Relaxed structures from a DFT study of CH3N(CH3)CH2C(CH3)O adsorbed on Al/Ni-terminated NiAl(110)

They can include metastable forms and reference structures, such as a clean host or a free molecule. Learned potentials proposed many of the starting structures, and made any amorphous part.

A slab (Al32C5H11NNi32O), relaxed in rev-vdW-DF2 with the first 32 atoms held:
82
Lattice="9.9787 0 0 -3.3262 9.408 0 0 0 22.5" pbc="T T F"
Ni 0 0 6
Al 2.495 0 6
Ni 4.989 0 6
Al 7.484 0 6
Al -0.832 2.352 6
Ni 1.663 2.352 6
Al 4.158 2.352 6
Ni 6.652 2.352 6
Ni -1.663 4.704 6
Al 0.832 4.704 6
Ni 3.326 4.704 6
Al 5.821 4.704 6
Al -2.495 7.056 6
Ni 0 7.056 6
Al 2.495 7.056 6
Ni 4.989 7.056 6
Al 0.832 1.176 8.037
Ni 3.326 1.176 8.037
Al 5.821 1.176 8.037
Ni 8.316 1.176 8.037
Ni 0 3.528 8.037
Al 2.495 3.528 8.037
Ni 4.989 3.528 8.037
Al 7.484 3.528 8.037
Al -0.832 5.88 8.037
Ni 1.663 5.88 8.037
Al 4.158 5.88 8.037
Ni 6.653 5.88 8.037
Ni -1.663 8.232 8.037
Al 0.832 8.232 8.037
Ni 3.326 8.232 8.037
Al 5.821 8.232 8.037
Ni 0 0.019 10.01
Al 7.483 0.003 10.028
Ni 1.66 2.349 10.026
Al 4.153 2.344 10.046
Al -0.831 2.363 10.05
Al 0.827 4.707 10.037
Al 2.503 7.044 10.043
Al -2.482 7.078 10.02
Ni 0.012 7.056 10.016
Al -0.841 9.402 10.035
Ni 1.647 9.391 10.002
Ni 6.661 2.396 10.109
Ni 3.345 4.698 10.07
Al 5.807 4.695 10.137
Ni 8.29 4.7 10.091
Ni 4.982 7.033 10.062
Ni 8.301 1.188 11.946
Ni 6.728 6.009 11.929
Ni 3.326 8.217 11.945
Ni 3.28 1.121 11.953
Al 5.801 1.125 12.049
Ni 0.006 3.545 11.97
Ni 1.686 5.877 11.957
Ni -1.653 8.252 11.972
Al 2.459 3.513 12.118
Ni 4.878 3.462 12.094
Al -0.781 5.912 12.143
Al 5.822 8.284 12.096
Al 0.808 1.184 12.173
Al 0.84 8.221 12.154
Al 7.54 3.545 12.34
Al 4.187 5.884 12.367
O 6.81 3.954 13.944
C 5.478 3.474 14.044
H 6.208 1.423 14.36
N 4.396 5.799 14.506
H 6.479 6.22 14.613
H 5.399 7.654 14.743
H 4.496 1.664 14.833
C 5.489 2.137 14.802
H 2.285 5.775 14.754
H 3.587 3.904 14.934
C 4.582 4.374 14.904
H 3.046 7.38 14.9
C 5.537 6.6 15.025
C 3.158 6.315 15.146
H 5.848 2.307 15.837
H 4.979 4.38 15.944
H 5.561 6.527 16.127
H 3.221 6.188 16.242

A slab (Al32C5H11NNi32O), relaxed in rev-vdW-DF2 with the first 32 atoms held:
82
Lattice="9.9787 0 0 -3.3262 9.408 0 0 0 22.5" pbc="T T F"
Ni 0 0 6
Al 2.495 0 6
Ni 4.989 0 6
Al 7.484 0 6
Al -0.832 2.352 6
Ni 1.663 2.352 6
Al 4.158 2.352 6
Ni 6.652 2.352 6
Ni -1.663 4.704 6
Al 0.832 4.704 6
Ni 3.326 4.704 6
Al 5.821 4.704 6
Al -2.495 7.056 6
Ni 0 7.056 6
Al 2.495 7.056 6
Ni 4.989 7.056 6
Al 0.832 1.176 8.037
Ni 3.326 1.176 8.037
Al 5.821 1.176 8.037
Ni 8.316 1.176 8.037
Ni 0 3.528 8.037
Al 2.495 3.528 8.037
Ni 4.989 3.528 8.037
Al 7.484 3.528 8.037
Al -0.832 5.88 8.037
Ni 1.663 5.88 8.037
Al 4.158 5.88 8.037
Ni 6.653 5.88 8.037
Ni -1.663 8.232 8.037
Al 0.832 8.232 8.037
Ni 3.326 8.232 8.037
Al 5.821 8.232 8.037
Al 7.479 0 10.027
Al -0.825 2.349 10.024
Ni 1.668 2.312 10.048
Al 4.164 2.365 10.028
Ni 6.647 2.371 10.005
Al 0.853 4.678 10.05
Ni 3.336 4.71 10.037
Al 5.82 4.708 10.042
Ni 8.317 4.692 10.01
Ni 0.036 7.038 10.032
Ni 5.018 7.069 10.047
Al -2.478 7.058 10.064
Al 2.513 7.063 10.051
Ni -3.324 9.404 10.098
Al -0.839 9.362 10.12
Ni 1.645 9.394 10.051
Ni 3.361 1.244 11.933
Ni 8.263 1.222 11.892
Ni 0.007 3.46 11.974
Ni 4.99 3.544 11.976
Ni 1.717 5.886 11.957
Ni 6.63 5.853 11.953
Ni 3.355 8.244 11.975
Al 5.83 1.196 12.104
Al -0.757 5.748 12.096
Ni -1.45 7.951 12.073
Al 0.82 1.149 12.226
Al 2.496 3.532 12.168
Al 7.48 3.529 12.166
Al 4.175 5.899 12.175
Al 5.833 8.306 12.231
Al 0.91 8.246 12.425
O -2.966 9.235 13.564
C -1.899 8.282 13.965
H 2.573 0.66 14.339
H 6.587 6.728 14.349
N 0.584 8.481 14.566
H 0.132 6.405 14.719
C -0.8 9.034 14.724
H 4.739 1.013 14.778
C 7.407 7.254 14.865
H 2.563 9.072 15.025
H 1.794 6.853 15.134
C 4.863 0.01 15.21
H -1.871 6.479 15.205
C 0.743 7.162 15.223
H 6.989 7.76 15.757
H -1.026 9.08 15.813
H 4.677 0.056 16.298
H 0.458 7.227 16.288

A slab (Al32C5H11NNi32O), relaxed in rev-vdW-DF2 with the first 32 atoms held:
82
Lattice="9.9787 0 0 -3.3262 9.408 0 0 0 22.5" pbc="T T F"
Ni 0 0 6
Al 2.495 0 6
Ni 4.989 0 6
Al 7.484 0 6
Al -0.832 2.352 6
Ni 1.663 2.352 6
Al 4.158 2.352 6
Ni 6.652 2.352 6
Ni -1.663 4.704 6
Al 0.832 4.704 6
Ni 3.326 4.704 6
Al 5.821 4.704 6
Al -2.495 7.056 6
Ni 0 7.056 6
Al 2.495 7.056 6
Ni 4.989 7.056 6
Al 0.832 1.176 8.037
Ni 3.326 1.176 8.037
Al 5.821 1.176 8.037
Ni 8.316 1.176 8.037
Ni 0 3.528 8.037
Al 2.495 3.528 8.037
Ni 4.989 3.528 8.037
Al 7.484 3.528 8.037
Al -0.832 5.88 8.037
Ni 1.663 5.88 8.037
Al 4.158 5.88 8.037
Ni 6.653 5.88 8.037
Ni -1.663 8.232 8.037
Al 0.832 8.232 8.037
Ni 3.326 8.232 8.037
Al 5.821 8.232 8.037
Al 7.492 0.01 10.024
Ni 1.69 2.334 10.04
Al -0.826 2.353 10.03
Ni 6.669 2.362 10.001
Al 0.831 4.697 10.036
Ni 3.322 4.707 10.018
Al 5.81 4.693 10.023
Al 2.502 7.05 10.044
Ni 4.99 7.055 10.03
Ni -3.305 9.381 10.045
Al 4.163 2.349 10.071
Ni -1.654 4.728 10.06
Al -2.489 7.051 10.077
Ni -0.018 7.053 10.139
Al -0.827 9.385 10.101
Ni 1.652 9.398 10.076
Ni 6.579 5.82 11.938
Ni 3.37 8.265 11.943
Ni 3.312 1.249 12.031
Ni 8.326 1.181 11.959
Ni -0.006 3.536 11.952
Ni 5.006 3.559 11.979
Ni 1.636 5.849 11.953
Al 0.79 1.212 12.072
Al 5.874 1.227 12.107
Al 7.485 3.511 12.119
Ni -1.767 8.223 12.13
Al 5.799 8.226 12.136
Al 2.499 3.546 12.154
Al 4.116 5.888 12.159
Al 0.958 8.2 12.156
Al -0.883 5.86 12.366
O 0.274 9.196 13.54
C -0.929 8.505 13.99
H 1.371 0.988 14.444
N -1.002 5.973 14.506
H 6.975 6.669 14.54
H 0.67 7.209 14.644
H 7.16 4.92 14.817
H 0.838 4.969 14.804
C -0.414 7.3 14.819
C 1.623 0.025 14.92
H -0.609 3.933 14.915
C 7.593 5.905 15.032
C -0.196 4.92 15.17
H -2.644 8.969 15.253
H 2.237 0.261 15.812
H -0.553 7.486 15.904
H 7.605 6.075 16.124
H -0.218 5.061 16.265

A slab (Al32C5H11NNi32O), relaxed in rev-vdW-DF2 with the first 32 atoms held:
82
Lattice="9.9787 0 0 -3.3262 9.408 0 0 0 22.5" pbc="T T F"
Ni 0 0 6
Al 2.495 0 6
Ni 4.989 0 6
Al 7.484 0 6
Al -0.832 2.352 6
Ni 1.663 2.352 6
Al 4.158 2.352 6
Ni 6.652 2.352 6
Ni -1.663 4.704 6
Al 0.832 4.704 6
Ni 3.326 4.704 6
Al 5.821 4.704 6
Al -2.495 7.056 6
Ni 0 7.056 6
Al 2.495 7.056 6
Ni 4.989 7.056 6
Al 0.832 1.176 8.037
Ni 3.326 1.176 8.037
Al 5.821 1.176 8.037
Ni 8.316 1.176 8.037
Ni 0 3.528 8.037
Al 2.495 3.528 8.037
Ni 4.989 3.528 8.037
Al 7.484 3.528 8.037
Al -0.832 5.88 8.037
Ni 1.663 5.88 8.037
Al 4.158 5.88 8.037
Ni 6.653 5.88 8.037
Ni -1.663 8.232 8.037
Al 0.832 8.232 8.037
Ni 3.326 8.232 8.037
Al 5.821 8.232 8.037
Al 4.165 2.348 10.036
Ni 1.666 2.359 10.005
Al 0.844 4.72 10.02
Ni 3.333 4.707 10.012
Al 5.826 4.702 10.047
Al 2.492 7.048 10.032
Al -2.491 7.053 10.034
Ni -0.008 7.058 10.007
Ni 4.986 7.056 10.023
Al -0.834 9.404 10.027
Ni 6.631 9.405 10.035
Ni 5.013 0.015 10.055
Al 7.486 0.012 10.091
Al 9.133 2.339 10.11
Ni 8.316 4.676 10.083
Ni 6.663 2.341 10.176
Ni 3.325 1.167 11.936
Ni 4.982 3.509 11.935
Ni 0.1 3.611 11.925
Ni 1.675 5.875 11.968
Ni 6.661 5.906 11.954
Ni -1.668 8.233 11.957
Ni 3.303 8.164 11.951
Ni 8.377 1.116 12.148
Al 0.868 1.174 12.074
Al 2.528 3.525 12.139
Al 0.813 8.212 12.087
Al 5.819 8.209 12.143
Al -0.817 5.915 12.154
Al 4.174 5.856 12.159
Al 7.475 3.594 12.295
Al 5.796 1.122 12.38
O 7.802 3.131 13.991
C 8.243 1.794 14.098
H 0.337 2.419 14.377
N 5.83 1.055 14.528
H 2.23 8.358 14.655
H 4.126 2.281 14.782
H 5.689 3.164 14.787
H 0.733 9.332 14.823
H 0.007 0.75 14.948
C 7.261 0.979 14.94
C -0.407 1.767 14.861
H 4.24 9.331 14.91
C 5.172 2.258 15.116
C 1.801 9.277 15.08
H -0.568 2.172 15.881
H 7.318 1.326 15.994
H 5.211 2.19 16.217
H 1.91 9.261 16.178

A slab (Al32C5H11NNi32O), relaxed in rev-vdW-DF2 with the first 32 atoms held:
82
Lattice="9.9787 0 0 -3.3262 9.408 0 0 0 22.5" pbc="T T F"
Ni 0 0 6
Al 2.495 0 6
Ni 4.989 0 6
Al 7.484 0 6
Al -0.832 2.352 6
Ni 1.663 2.352 6
Al 4.158 2.352 6
Ni 6.652 2.352 6
Ni -1.663 4.704 6
Al 0.832 4.704 6
Ni 3.326 4.704 6
Al 5.821 4.704 6
Al -2.495 7.056 6
Ni 0 7.056 6
Al 2.495 7.056 6
Ni 4.989 7.056 6
Al 0.832 1.176 8.037
Ni 3.326 1.176 8.037
Al 5.821 1.176 8.037
Ni 8.316 1.176 8.037
Ni 0 3.528 8.037
Al 2.495 3.528 8.037
Ni 4.989 3.528 8.037
Al 7.484 3.528 8.037
Al -0.832 5.88 8.037
Ni 1.663 5.88 8.037
Al 4.158 5.88 8.037
Ni 6.653 5.88 8.037
Ni -1.663 8.232 8.037
Al 0.832 8.232 8.037
Ni 3.326 8.232 8.037
Al 5.821 8.232 8.037
Ni 4.988 0.019 10.004
Al 7.482 0.015 10.04
Ni 1.654 2.344 10.019
Al 9.142 2.344 10.015
Al 4.146 2.353 10.04
Ni 6.637 2.366 10.004
Al 0.844 4.688 10.047
Ni 3.33 4.704 10.022
Al 2.492 7.067 10.006
Ni -1.662 4.739 10.095
Al 5.826 4.731 10.09
Ni -0.025 7.036 10.083
Al 7.473 7.045 10.116
Ni 5.006 7.083 10.063
Al -0.838 9.401 10.068
Ni 6.641 9.362 10.094
Ni 8.304 1.202 11.944
Ni -0.025 3.457 11.947
Ni 1.722 5.915 11.928
Ni 3.304 8.249 11.919
Ni 3.344 1.201 11.982
Ni 4.941 3.487 11.97
Ni -1.645 8.279 12.029
Al 0.848 1.172 12.133
Al 7.44 3.52 12.08
Al 4.141 5.869 12.094
Al 0.874 8.275 12.102
Al 5.826 1.182 12.154
Al 2.464 3.534 12.165
Al -0.683 5.78 12.173
Ni 6.539 5.995 12.177
Al 5.719 8.287 12.414
O -1.293 6.706 13.589
C 7.345 6.387 14.04
H 7.883 4.296 14.463
N 5.639 8.24 14.548
H 4.622 6.385 14.694
H 3.566 7.827 14.729
H -2.266 8.375 14.734
H -0.278 0.803 14.835
H 7.926 0.643 14.881
C 7.399 5.159 14.949
C 6.936 7.611 14.892
C 4.526 7.413 15.068
C 8.872 0.169 15.179
H 6.387 4.848 15.252
H 7.988 5.386 15.86
H 6.922 7.358 15.972
H 4.566 7.397 16.172
H 8.914 0.073 16.278
